Relaxed structures from a DFT study of NH3 adsorbed on hydroxylated anatase TiO2(001), with 4.7 terminal OH per nm²

They can include metastable forms and reference structures, such as a clean host or a free molecule. Learned potentials proposed many of the starting structures, and made any amorphous part.

A slab (H15NO78Ti36), relaxed in r2SCAN+rVV10 with the first 63 atoms held:
130
Lattice="11.3252 0 0 0 11.3252 0 0 0 29" pbc="T T F"
H 8.209 0.358 5
H 1.219 0.565 5.51
H 5.074 3.08 5.616
O 7.602 0.597 5.709
H 11.316 2.146 5.725
O 0.296 0.587 5.818
O 3.492 0.589 5.821
H 3.692 1.567 5.768
H 7.426 2.144 5.76
O 11.254 3.138 5.788
O 4.137 3.077 5.883
O 7.269 3.125 5.881
O 0.017 5.879 6.621
O 3.733 5.895 6.627
O 7.56 5.909 6.598
O 11.28 9.149 6.622
O 3.805 9.166 6.598
O 7.571 9.197 6.658
Ti 11.31 4.165 7.205
Ti 3.755 10.856 7.22
Ti 7.536 10.867 7.233
Ti 3.772 4.221 7.28
Ti 7.527 4.213 7.252
Ti 11.322 10.812 7.269
Ti -0.001 7.499 7.414
Ti 3.772 7.538 7.405
Ti 7.549 7.511 7.417
O 9.453 11.131 7.65
O 5.666 11.151 7.643
O 1.909 3.917 7.657
O 9.411 4.004 7.693
O 5.644 4.198 7.778
O 5.663 7.532 7.775
O 9.434 7.519 7.785
O 1.884 7.566 7.78
O 1.871 10.9 7.752
O 3.765 3.738 9.233
O 7.541 3.722 9.218
O 11.323 3.737 9.187
O 7.551 11.246 9.197
O 11.315 11.25 9.237
O 3.781 11.277 9.204
O 3.774 7.502 9.328
O 7.546 7.479 9.333
O 11.324 7.494 9.337
Ti 1.874 3.714 9.639
Ti 9.431 3.734 9.633
Ti 5.655 11.305 9.639
Ti 9.438 11.298 9.65
Ti 5.659 3.75 9.663
Ti 1.887 7.501 9.727
Ti 5.658 7.518 9.728
Ti 9.437 7.51 9.728
Ti 1.89 11.271 9.658
O 1.877 1.839 10.058
O 5.665 1.846 10.059
O 9.434 1.844 10.06
O 1.883 5.615 10.093
O 5.657 5.631 10.125
O 9.435 5.617 10.103
O 1.894 9.389 10.119
O 5.66 9.404 10.093
O 9.427 9.398 10.096
O 5.638 11.285 11.607
O 9.458 11.295 11.643
O 1.895 3.722 11.664
O 5.66 3.72 11.696
O 9.383 3.724 11.661
O 1.88 7.512 11.666
O 5.66 7.52 11.698
O 9.457 7.503 11.697
O 1.877 11.297 11.662
Ti 1.867 9.414 12.046
Ti 5.679 9.41 12.03
Ti 5.636 1.827 12.078
Ti 1.874 1.866 12.097
Ti 9.408 1.866 12.08
Ti 1.88 5.616 12.085
Ti 5.665 5.591 12.121
Ti 9.421 5.592 12.118
Ti 9.496 9.411 12.054
O 3.782 9.409 12.435
O 7.572 9.409 12.424
O 3.748 1.825 12.539
O 7.527 1.779 12.486
O 11.301 1.854 12.51
O 11.318 5.549 12.514
O 3.776 5.624 12.524
O 0.023 9.39 12.475
O 7.53 5.644 12.564
O 5.651 1.463 13.991
O 1.889 6.052 13.969
O 1.897 9.383 13.999
O 9.467 9.407 13.998
O 5.682 9.477 13.988
O 1.86 1.775 14.103
O 9.377 1.823 14.072
O 9.438 5.716 14.073
O 5.624 5.779 14.118
Ti 3.814 9.426 14.336
Ti 7.598 9.397 14.327
Ti 3.767 1.426 14.517
Ti 7.531 1.397 14.46
Ti 11.294 1.53 14.471
Ti 11.321 5.993 14.476
Ti 3.76 6.1 14.471
Ti 0.063 9.384 14.481
Ti 7.55 6.034 14.559
O 11.179 11.193 14.941
O 11.177 7.668 15.057
O 3.799 7.784 15.132
O 7.554 7.755 15.101
O 7.621 11.064 15.109
O 3.684 11.058 15.158
O 4.034 2.483 15.921
O 7.213 2.494 15.916
O 0.365 4.975 15.902
O 3.363 4.964 15.87
H 3.825 3.461 15.974
H 0.163 4.003 16.042
O 7.573 5.057 16.023
O 11.18 2.492 16.075
H 7.516 4.066 16.062
H 2.401 4.93 16.054
H 6.28 2.48 16.196
N 0.981 9.492 16.549
H 10.382 2.384 16.604
H 1.603 10.292 16.608
H 1.514 8.645 16.718
H 0.29 9.577 17.288

A slab (H15NO78Ti36), relaxed in r2SCAN+rVV10 with the first 63 atoms held:
130
Lattice="11.3252 0 0 0 11.3252 0 0 0 29" pbc="T T F"
H 8.209 0.358 5
H 1.219 0.565 5.51
H 5.074 3.08 5.616
O 7.602 0.597 5.709
H 11.316 2.146 5.725
O 0.296 0.587 5.818
O 3.492 0.589 5.821
H 3.692 1.567 5.768
H 7.426 2.144 5.76
O 11.254 3.138 5.788
O 4.137 3.077 5.883
O 7.269 3.125 5.881
O 0.017 5.879 6.621
O 3.733 5.895 6.627
O 7.56 5.909 6.598
O 11.28 9.149 6.622
O 3.805 9.166 6.598
O 7.571 9.197 6.658
Ti 11.31 4.165 7.205
Ti 3.755 10.856 7.22
Ti 7.536 10.867 7.233
Ti 3.772 4.221 7.28
Ti 7.527 4.213 7.252
Ti 11.322 10.812 7.269
Ti -0.001 7.499 7.414
Ti 3.772 7.538 7.405
Ti 7.549 7.511 7.417
O 9.453 11.131 7.65
O 5.666 11.151 7.643
O 1.909 3.917 7.657
O 9.411 4.004 7.693
O 5.644 4.198 7.778
O 5.663 7.532 7.775
O 9.434 7.519 7.785
O 1.884 7.566 7.78
O 1.871 10.9 7.752
O 3.765 3.738 9.233
O 7.541 3.722 9.218
O 11.323 3.737 9.187
O 7.551 11.246 9.197
O 11.315 11.25 9.237
O 3.781 11.277 9.204
O 3.774 7.502 9.328
O 7.546 7.479 9.333
O 11.324 7.494 9.337
Ti 1.874 3.714 9.639
Ti 9.431 3.734 9.633
Ti 5.655 11.305 9.639
Ti 9.438 11.298 9.65
Ti 5.659 3.75 9.663
Ti 1.887 7.501 9.727
Ti 5.658 7.518 9.728
Ti 9.437 7.51 9.728
Ti 1.89 11.271 9.658
O 1.877 1.839 10.058
O 5.665 1.846 10.059
O 9.434 1.844 10.06
O 1.883 5.615 10.093
O 5.657 5.631 10.125
O 9.435 5.617 10.103
O 1.894 9.389 10.119
O 5.66 9.404 10.093
O 9.427 9.398 10.096
O 5.666 11.3 11.63
O 9.425 11.28 11.601
O 1.893 3.727 11.672
O 5.645 3.73 11.693
O 9.43 3.724 11.683
O 1.868 7.513 11.668
O 5.669 7.518 11.697
O 9.429 7.505 11.694
O 1.886 11.295 11.658
Ti 1.876 9.416 12.039
Ti 5.671 9.418 12.033
Ti 9.424 9.402 12.034
Ti 5.683 1.846 12.117
Ti 9.42 1.83 12.072
Ti 1.885 1.865 12.098
Ti 1.869 5.617 12.09
Ti 5.659 5.596 12.12
Ti 9.43 5.58 12.125
O 3.771 9.418 12.423
O 7.548 9.434 12.438
O 11.316 9.419 12.436
O 0.004 1.838 12.509
O 7.552 1.873 12.516
O 3.77 5.641 12.525
O 11.315 5.6 12.542
O 3.768 1.821 12.555
O 7.535 5.629 12.582
O 9.455 1.329 13.944
O 1.886 6.041 13.984
O 1.886 9.366 13.988
O 5.655 9.414 13.976
O 9.431 9.41 13.99
O 5.673 1.584 14.067
O 1.861 1.704 14.093
O 5.617 5.77 14.123
O 9.446 5.797 14.097
Ti 3.772 9.411 14.333
Ti 7.545 9.388 14.378
Ti 11.316 9.39 14.357
Ti 7.591 1.342 14.522
Ti 3.778 1.417 14.504
Ti 11.312 1.371 14.458
Ti 0.006 6.072 14.519
Ti 3.757 6.1 14.473
Ti 7.546 6.032 14.555
O 7.522 7.726 15.147
O 3.81 7.766 15.125
O 0.057 11.034 15.142
O 3.751 11.061 15.121
O 11.292 7.76 15.159
O 7.514 10.969 15.23
O 7.866 2.43 15.826
O 10.885 2.54 15.82
H 3.572 3.464 15.908
H 7.801 3.996 15.874
O 0.316 5.002 15.918
O 3.351 4.984 15.911
O 3.818 2.489 15.967
H 9.925 2.552 16.012
H 0.055 4.038 15.956
O 7.559 4.965 15.988
H 2.398 5.03 16.124
H 6.766 2.675 16.956
H 5.064 2.8 16.989
H 6.063 4.122 17.35
N 5.945 3.114 17.477
H 5.932 2.872 18.459

A slab (H15NO78Ti36), relaxed in r2SCAN+rVV10 with the first 63 atoms held:
130
Lattice="11.3252 0 0 0 11.3252 0 0 0 29" pbc="T T F"
H 8.209 0.358 5
H 1.219 0.565 5.51
H 5.074 3.08 5.616
O 7.602 0.597 5.709
H 11.316 2.146 5.725
O 0.296 0.587 5.818
O 3.492 0.589 5.821
H 3.692 1.567 5.768
H 7.426 2.144 5.76
O 11.254 3.138 5.788
O 4.137 3.077 5.883
O 7.269 3.125 5.881
O 0.017 5.879 6.621
O 3.733 5.895 6.627
O 7.56 5.909 6.598
O 11.28 9.149 6.622
O 3.805 9.166 6.598
O 7.571 9.197 6.658
Ti 11.31 4.165 7.205
Ti 3.755 10.856 7.22
Ti 7.536 10.867 7.233
Ti 3.772 4.221 7.28
Ti 7.527 4.213 7.252
Ti 11.322 10.812 7.269
Ti -0.001 7.499 7.414
Ti 3.772 7.538 7.405
Ti 7.549 7.511 7.417
O 9.453 11.131 7.65
O 5.666 11.151 7.643
O 1.909 3.917 7.657
O 9.411 4.004 7.693
O 5.644 4.198 7.778
O 5.663 7.532 7.775
O 9.434 7.519 7.785
O 1.884 7.566 7.78
O 1.871 10.9 7.752
O 3.765 3.738 9.233
O 7.541 3.722 9.218
O 11.323 3.737 9.187
O 7.551 11.246 9.197
O 11.315 11.25 9.237
O 3.781 11.277 9.204
O 3.774 7.502 9.328
O 7.546 7.479 9.333
O 11.324 7.494 9.337
Ti 1.874 3.714 9.639
Ti 9.431 3.734 9.633
Ti 5.655 11.305 9.639
Ti 9.438 11.298 9.65
Ti 5.659 3.75 9.663
Ti 1.887 7.501 9.727
Ti 5.658 7.518 9.728
Ti 9.437 7.51 9.728
Ti 1.89 11.271 9.658
O 1.877 1.839 10.058
O 5.665 1.846 10.059
O 9.434 1.844 10.06
O 1.883 5.615 10.093
O 5.657 5.631 10.125
O 9.435 5.617 10.103
O 1.894 9.389 10.119
O 5.66 9.404 10.093
O 9.427 9.398 10.096
O 5.642 11.283 11.598
O 9.44 11.299 11.639
O 1.876 3.726 11.674
O 5.673 3.726 11.692
O 9.417 3.729 11.681
O 1.876 7.511 11.675
O 5.657 7.516 11.698
O 9.444 7.51 11.686
O 1.884 11.295 11.653
Ti 1.875 9.412 12.043
Ti 5.653 9.409 12.029
Ti 9.446 9.416 12.031
Ti 5.644 1.826 12.069
Ti 1.869 1.853 12.116
Ti 9.445 1.863 12.107
Ti 1.876 5.605 12.095
Ti 5.663 5.587 12.116
Ti 9.445 5.6 12.12
O 3.768 9.424 12.436
O 7.546 9.423 12.418
O 11.322 9.434 12.438
O 7.541 1.816 12.505
O 3.769 1.863 12.528
O 3.781 5.632 12.528
O 11.322 5.612 12.542
O 11.309 1.857 12.554
O 7.542 5.646 12.569
O 5.661 1.353 13.95
O 1.897 5.98 14.006
O 1.882 9.374 13.997
O 5.663 9.418 13.979
O 9.431 9.366 13.974
O 1.905 1.609 14.07
O 9.38 1.652 14.096
O 5.642 5.731 14.124
O 9.449 5.84 14.078
Ti 7.549 9.367 14.331
Ti 7.524 1.331 14.441
Ti 3.768 9.396 14.353
Ti 11.319 9.41 14.378
Ti 3.783 1.37 14.494
Ti 7.559 6.034 14.53
Ti 0.015 6.087 14.526
Ti 3.775 6.064 14.484
Ti 11.324 1.422 14.569
O 3.815 7.736 15.12
O 7.529 7.725 15.124
O 7.593 11.006 15.133
O 11.305 7.765 15.176
O 3.748 11.015 15.166
O 11.291 11.017 15.188
O 7.091 2.433 15.899
O 4.135 2.46 15.868
O 11.3 2.5 15.899
H 3.881 3.427 15.944
H 0.216 3.995 15.878
H 7.314 4.026 15.909
O 3.439 4.929 15.912
O 0.22 5.009 15.932
O 7.62 4.969 15.983
H 6.124 2.402 16.067
H 2.504 4.935 16.181
H 10.183 2.9 16.794
H 9.055 4.199 16.996
H 8.548 2.678 17.315
N 9.359 3.297 17.394
H 9.644 3.412 18.359

A slab (H15NO78Ti36), relaxed in r2SCAN+rVV10 with the first 63 atoms held:
130
Lattice="11.3252 0 0 0 11.3252 0 0 0 29" pbc="T T F"
H 8.209 0.358 5
H 1.219 0.565 5.51
H 5.074 3.08 5.616
O 7.602 0.597 5.709
H 11.316 2.146 5.725
O 0.296 0.587 5.818
O 3.492 0.589 5.821
H 3.692 1.567 5.768
H 7.426 2.144 5.76
O 11.254 3.138 5.788
O 4.137 3.077 5.883
O 7.269 3.125 5.881
O 0.017 5.879 6.621
O 3.733 5.895 6.627
O 7.56 5.909 6.598
O 11.28 9.149 6.622
O 3.805 9.166 6.598
O 7.571 9.197 6.658
Ti 11.31 4.165 7.205
Ti 3.755 10.856 7.22
Ti 7.536 10.867 7.233
Ti 3.772 4.221 7.28
Ti 7.527 4.213 7.252
Ti 11.322 10.812 7.269
Ti -0.001 7.499 7.414
Ti 3.772 7.538 7.405
Ti 7.549 7.511 7.417
O 9.453 11.131 7.65
O 5.666 11.151 7.643
O 1.909 3.917 7.657
O 9.411 4.004 7.693
O 5.644 4.198 7.778
O 5.663 7.532 7.775
O 9.434 7.519 7.785
O 1.884 7.566 7.78
O 1.871 10.9 7.752
O 3.765 3.738 9.233
O 7.541 3.722 9.218
O 11.323 3.737 9.187
O 7.551 11.246 9.197
O 11.315 11.25 9.237
O 3.781 11.277 9.204
O 3.774 7.502 9.328
O 7.546 7.479 9.333
O 11.324 7.494 9.337
Ti 1.874 3.714 9.639
Ti 9.431 3.734 9.633
Ti 5.655 11.305 9.639
Ti 9.438 11.298 9.65
Ti 5.659 3.75 9.663
Ti 1.887 7.501 9.727
Ti 5.658 7.518 9.728
Ti 9.437 7.51 9.728
Ti 1.89 11.271 9.658
O 1.877 1.839 10.058
O 5.665 1.846 10.059
O 9.434 1.844 10.06
O 1.883 5.615 10.093
O 5.657 5.631 10.125
O 9.435 5.617 10.103
O 1.894 9.389 10.119
O 5.66 9.404 10.093
O 9.427 9.398 10.096
O 5.641 11.289 11.607
O 9.418 11.296 11.643
O 1.877 3.722 11.674
O 5.642 3.72 11.687
O 9.478 3.723 11.661
O 1.884 7.516 11.666
O 5.674 7.515 11.704
O 9.402 7.504 11.697
O 1.888 11.291 11.656
Ti 1.859 9.413 12.039
Ti 5.671 9.409 12.037
Ti 5.654 1.829 12.076
Ti 1.891 1.86 12.096
Ti 9.445 1.867 12.082
Ti 1.891 5.619 12.088
Ti 5.68 5.585 12.12
Ti 9.45 5.593 12.118
Ti 9.364 9.412 12.055
O 3.754 9.4 12.435
O 11.292 9.384 12.429
O 0.007 1.775 12.529
O 3.76 1.828 12.536
O 7.559 1.85 12.477
O 0.019 5.622 12.525
O 3.786 5.628 12.524
O 7.515 9.426 12.472
O 7.556 5.561 12.553
O 5.675 1.475 13.976
O 1.912 6.068 13.981
O 1.855 9.425 14.003
O 9.396 9.425 13.998
O 5.639 9.502 13.983
O 1.885 1.738 14.106
O 9.44 1.836 14.077
O 5.642 5.748 14.115
O 9.487 5.727 14.071
Ti 3.725 9.434 14.336
Ti 11.259 9.406 14.326
Ti 7.572 1.486 14.441
Ti 3.798 1.427 14.513
Ti 0.014 1.455 14.5
Ti 7.591 5.961 14.537
Ti 0.028 6.08 14.504
Ti 3.787 6.105 14.468
Ti 7.467 9.42 14.483
O 7.646 7.67 14.983
O 7.733 11.173 15.038
O 3.857 7.792 15.126
O 11.272 7.779 15.126
O 11.268 11.11 15.068
O 3.756 11.065 15.165
O 4.084 2.501 15.905
O 7.17 2.535 15.917
O 0.343 5.028 15.904
O 3.406 4.978 15.881
O 11.282 2.498 16.042
H 3.857 3.474 15.965
H 0.18 4.045 16.002
H 6.217 2.556 16.121
H 7.528 4.083 16.128
H 2.454 4.971 16.103
O 7.618 5.069 16.064
N 6.514 9.415 16.54
H 5.923 8.594 16.631
H 10.561 2.34 16.661
H 5.946 10.248 16.661
H 7.199 9.389 17.288

A slab (H15NO78Ti36), relaxed in r2SCAN+rVV10 with the first 63 atoms held:
130
Lattice="11.3252 0 0 0 11.3252 0 0 0 29" pbc="T T F"
H 8.209 0.358 5
H 1.219 0.565 5.51
H 5.074 3.08 5.616
O 7.602 0.597 5.709
H 11.316 2.146 5.725
O 0.296 0.587 5.818
O 3.492 0.589 5.821
H 3.692 1.567 5.768
H 7.426 2.144 5.76
O 11.254 3.138 5.788
O 4.137 3.077 5.883
O 7.269 3.125 5.881
O 0.017 5.879 6.621
O 3.733 5.895 6.627
O 7.56 5.909 6.598
O 11.28 9.149 6.622
O 3.805 9.166 6.598
O 7.571 9.197 6.658
Ti 11.31 4.165 7.205
Ti 3.755 10.856 7.22
Ti 7.536 10.867 7.233
Ti 3.772 4.221 7.28
Ti 7.527 4.213 7.252
Ti 11.322 10.812 7.269
Ti -0.001 7.499 7.414
Ti 3.772 7.538 7.405
Ti 7.549 7.511 7.417
O 9.453 11.131 7.65
O 5.666 11.151 7.643
O 1.909 3.917 7.657
O 9.411 4.004 7.693
O 5.644 4.198 7.778
O 5.663 7.532 7.775
O 9.434 7.519 7.785
O 1.884 7.566 7.78
O 1.871 10.9 7.752
O 3.765 3.738 9.233
O 7.541 3.722 9.218
O 11.323 3.737 9.187
O 7.551 11.246 9.197
O 11.315 11.25 9.237
O 3.781 11.277 9.204
O 3.774 7.502 9.328
O 7.546 7.479 9.333
O 11.324 7.494 9.337
Ti 1.874 3.714 9.639
Ti 9.431 3.734 9.633
Ti 5.655 11.305 9.639
Ti 9.438 11.298 9.65
Ti 5.659 3.75 9.663
Ti 1.887 7.501 9.727
Ti 5.658 7.518 9.728
Ti 9.437 7.51 9.728
Ti 1.89 11.271 9.658
O 1.877 1.839 10.058
O 5.665 1.846 10.059
O 9.434 1.844 10.06
O 1.883 5.615 10.093
O 5.657 5.631 10.125
O 9.435 5.617 10.103
O 1.894 9.389 10.119
O 5.66 9.404 10.093
O 9.427 9.398 10.096
O 5.635 11.285 11.607
O 9.444 11.295 11.638
O 1.915 3.722 11.654
O 5.674 3.72 11.695
O 9.403 3.723 11.671
O 1.86 7.509 11.68
O 5.66 7.522 11.698
O 9.441 7.505 11.69
O 1.866 11.298 11.666
Ti 5.63 9.41 12.03
Ti 9.449 9.412 12.034
Ti 5.654 1.828 12.076
Ti 1.899 1.869 12.09
Ti 9.431 1.864 12.084
Ti 1.899 5.608 12.087
Ti 5.678 5.592 12.118
Ti 9.445 5.597 12.123
Ti 1.82 9.412 12.064
O 3.74 9.412 12.439
O 7.529 9.413 12.419
O 3.771 1.818 12.529
O 7.549 1.786 12.492
O 11.324 1.851 12.511
O 0.009 5.551 12.515
O 3.802 5.64 12.511
O 11.295 9.398 12.472
O 7.551 5.638 12.573
O 5.678 1.462 13.989
O 1.926 5.91 13.986
O 1.843 9.4 14.019
O 9.415 9.4 13.979
O 5.637 9.475 13.989
O 9.41 1.739 14.076
O 1.897 1.877 14.101
O 5.65 5.772 14.118
O 9.465 5.803 14.074
Ti 3.715 9.433 14.34
Ti 7.501 9.393 14.32
Ti 3.792 1.449 14.521
Ti 7.553 1.374 14.454
Ti 0.037 1.545 14.468
Ti 0.044 5.989 14.493
Ti 3.792 6.085 14.479
Ti 11.246 9.397 14.477
Ti 7.573 6.044 14.553
O 0.101 11.203 14.937
O 0.081 7.672 15.048
O 3.794 7.769 15.094
O 7.557 7.767 15.126
O 7.629 11.038 15.135
O 3.695 11.085 15.129
O 4.101 2.492 15.928
O 7.265 2.481 15.907
O 3.466 4.982 15.929
H 3.903 3.472 15.997
H 7.562 4.057 16.041
O 0.305 5.005 15.956
O 7.622 5.048 16.004
O 11.136 2.508 16.059
H 0.148 4.023 16.067
H 6.332 2.474 16.189
H 2.524 4.967 16.178
H 10.27 2.482 16.479
N 10.329 9.492 16.549
H 9.687 10.276 16.601
H 9.82 8.633 16.733
H 11.024 9.607 17.28

A slab (H15NO78Ti36), relaxed in r2SCAN+rVV10 with the first 63 atoms held:
130
Lattice="11.3252 0 0 0 11.3252 0 0 0 29" pbc="T T F"
H 8.209 0.358 5
H 1.219 0.565 5.51
H 5.074 3.08 5.616
O 7.602 0.597 5.709
H 11.316 2.146 5.725
O 0.296 0.587 5.818
O 3.492 0.589 5.821
H 3.692 1.567 5.768
H 7.426 2.144 5.76
O 11.254 3.138 5.788
O 4.137 3.077 5.883
O 7.269 3.125 5.881
O 0.017 5.879 6.621
O 3.733 5.895 6.627
O 7.56 5.909 6.598
O 11.28 9.149 6.622
O 3.805 9.166 6.598
O 7.571 9.197 6.658
Ti 11.31 4.165 7.205
Ti 3.755 10.856 7.22
Ti 7.536 10.867 7.233
Ti 3.772 4.221 7.28
Ti 7.527 4.213 7.252
Ti 11.322 10.812 7.269
Ti -0.001 7.499 7.414
Ti 3.772 7.538 7.405
Ti 7.549 7.511 7.417
O 9.453 11.131 7.65
O 5.666 11.151 7.643
O 1.909 3.917 7.657
O 9.411 4.004 7.693
O 5.644 4.198 7.778
O 5.663 7.532 7.775
O 9.434 7.519 7.785
O 1.884 7.566 7.78
O 1.871 10.9 7.752
O 3.765 3.738 9.233
O 7.541 3.722 9.218
O 11.323 3.737 9.187
O 7.551 11.246 9.197
O 11.315 11.25 9.237
O 3.781 11.277 9.204
O 3.774 7.502 9.328
O 7.546 7.479 9.333
O 11.324 7.494 9.337
Ti 1.874 3.714 9.639
Ti 9.431 3.734 9.633
Ti 5.655 11.305 9.639
Ti 9.438 11.298 9.65
Ti 5.659 3.75 9.663
Ti 1.887 7.501 9.727
Ti 5.658 7.518 9.728
Ti 9.437 7.51 9.728
Ti 1.89 11.271 9.658
O 1.877 1.839 10.058
O 5.665 1.846 10.059
O 9.434 1.844 10.06
O 1.883 5.615 10.093
O 5.657 5.631 10.125
O 9.435 5.617 10.103
O 1.894 9.389 10.119
O 5.66 9.404 10.093
O 9.427 9.398 10.096
O 5.651 11.285 11.605
O 9.446 11.298 11.642
O 1.915 3.721 11.656
O 5.678 3.72 11.696
O 9.401 3.725 11.67
O 1.859 7.507 11.683
O 5.66 7.523 11.698
O 9.436 7.508 11.688
O 1.863 11.294 11.663
Ti 5.633 9.41 12.029
Ti 9.447 9.415 12.034
Ti 5.666 1.825 12.078
Ti 1.902 1.862 12.096
Ti 9.441 1.871 12.085
Ti 1.891 5.602 12.09
Ti 5.675 5.59 12.116
Ti 9.433 5.603 12.119
Ti 1.82 9.41 12.063
O 3.742 9.417 12.437
O 7.532 9.414 12.422
O 3.785 1.817 12.515
O 7.563 1.795 12.515
O 11.322 1.857 12.513
O 0 5.555 12.513
O 3.797 5.648 12.511
O 11.294 9.392 12.474
O 7.542 5.641 12.57
O 5.682 1.444 13.986
O 1.916 5.867 13.999
O 1.845 9.389 14.017
O 9.417 9.403 13.981
O 5.638 9.474 13.99
O 1.91 1.82 14.071
O 9.429 1.775 14.103
O 5.645 5.766 14.12
O 9.451 5.825 14.063
Ti 3.717 9.424 14.337
Ti 7.502 9.405 14.324
Ti 3.795 1.426 14.501
Ti 7.559 1.397 14.477
Ti 0.02 1.524 14.481
Ti 0.027 5.977 14.487
Ti 3.789 6.074 14.475
Ti 11.248 9.38 14.476
Ti 7.566 6.053 14.556
O 0.128 11.191 14.949
O 0.086 7.663 15.051
O 3.787 7.757 15.088
O 7.552 7.778 15.13
O 3.694 11.07 15.135
O 7.638 11.051 15.138
O 4.072 2.478 15.916
O 7.191 2.508 15.898
O 0.193 4.975 15.943
O 3.483 4.972 15.939
H 3.89 3.462 15.977
O 7.623 5.063 16.007
O 0.014 2.436 16.115
H 6.244 2.517 16.133
H 0.061 3.995 16.086
H 7.563 4.073 16.064
H 2.543 4.961 16.187
N 10.311 9.482 16.544
H 9.705 10.294 16.61
H 9.758 8.643 16.689
H 0.613 2.124 16.8
H 10.995 9.535 17.291

A slab (H12O78Ti36), relaxed in r2SCAN+rVV10 with the first 63 atoms held:
126
Lattice="11.3252 0 0 0 11.3252 0 0 0 29" pbc="T T F"
H 8.209 0.358 5
H 1.219 0.565 5.51
H 5.074 3.08 5.616
O 7.602 0.597 5.709
H 11.316 2.146 5.725
O 0.296 0.587 5.818
O 3.492 0.589 5.821
H 3.692 1.567 5.768
H 7.426 2.144 5.76
O 11.254 3.138 5.788
O 4.137 3.077 5.883
O 7.269 3.125 5.881
O 0.017 5.879 6.621
O 3.733 5.895 6.627
O 7.56 5.909 6.598
O 11.28 9.149 6.622
O 3.805 9.166 6.598
O 7.571 9.197 6.658
Ti 11.31 4.165 7.205
Ti 3.755 10.856 7.22
Ti 7.536 10.867 7.233
Ti 3.772 4.221 7.28
Ti 7.527 4.213 7.252
Ti 11.322 10.812 7.269
Ti -0.001 7.499 7.414
Ti 3.772 7.538 7.405
Ti 7.549 7.511 7.417
O 9.453 11.131 7.65
O 5.666 11.151 7.643
O 1.909 3.917 7.657
O 9.411 4.004 7.693
O 5.644 4.198 7.778
O 5.663 7.532 7.775
O 9.434 7.519 7.785
O 1.884 7.566 7.78
O 1.871 10.9 7.752
O 3.765 3.738 9.233
O 7.541 3.722 9.218
O 11.323 3.737 9.187
O 7.551 11.246 9.197
O 11.315 11.25 9.237
O 3.781 11.277 9.204
O 3.774 7.502 9.328
O 7.546 7.479 9.333
O 11.324 7.494 9.337
Ti 1.874 3.714 9.639
Ti 9.431 3.734 9.633
Ti 5.655 11.305 9.639
Ti 9.438 11.298 9.65
Ti 5.659 3.75 9.663
Ti 1.887 7.501 9.727
Ti 5.658 7.518 9.728
Ti 9.437 7.51 9.728
Ti 1.89 11.271 9.658
O 1.877 1.839 10.058
O 5.665 1.846 10.059
O 9.434 1.844 10.06
O 1.883 5.615 10.093
O 5.657 5.631 10.125
O 9.435 5.617 10.103
O 1.894 9.389 10.119
O 5.66 9.404 10.093
O 9.427 9.398 10.096
O 5.646 11.288 11.608
O 9.439 11.294 11.636
O 1.87 3.721 11.672
O 5.667 3.721 11.694
O 9.432 3.723 11.68
O 1.887 7.511 11.671
O 5.658 7.517 11.699
O 9.429 7.508 11.687
O 1.885 11.294 11.656
Ti 1.885 9.413 12.039
Ti 5.655 9.409 12.03
Ti 9.428 9.414 12.028
Ti 5.654 1.83 12.084
Ti 1.887 1.86 12.106
Ti 9.431 1.863 12.096
Ti 1.881 5.612 12.096
Ti 5.667 5.589 12.126
Ti 9.433 5.601 12.126
O 3.769 9.41 12.435
O 7.543 9.407 12.421
O 11.321 9.381 12.425
O 3.763 1.841 12.537
O 7.553 1.81 12.508
O 11.316 1.805 12.549
O 3.776 5.612 12.53
O 11.323 5.597 12.541
O 7.542 5.615 12.575
O 5.671 1.453 13.985
O 1.895 6.037 13.991
O 1.878 9.431 13.993
O 9.432 9.427 13.973
O 5.659 9.473 13.979
O 1.879 1.713 14.094
O 9.415 1.7 14.092
O 5.632 5.796 14.112
O 9.453 5.873 14.067
Ti 7.542 9.4 14.344
Ti 11.316 9.404 14.34
Ti 3.77 9.435 14.355
Ti 0.004 1.433 14.515
Ti 3.788 1.423 14.521
Ti 7.545 1.383 14.478
Ti 0.01 6.093 14.509
Ti 3.771 6.103 14.483
Ti 7.556 6.056 14.557
O 3.804 7.783 15.118
O 7.529 7.774 15.127
O 11.304 7.796 15.145
O 7.589 11.05 15.139
O 11.296 11.094 15.101
O 3.735 11.064 15.161
O 4.059 2.492 15.91
O 7.225 2.494 15.914
O 0.239 5.026 15.901
O 3.426 4.978 15.905
O 11.283 2.485 16.041
H 3.857 3.471 15.979
H 0.097 4.044 16.017
H 7.55 4.053 16.043
O 7.613 5.045 15.988
H 6.297 2.478 16.21
H 2.496 4.986 16.188
H 10.777 2.19 16.805
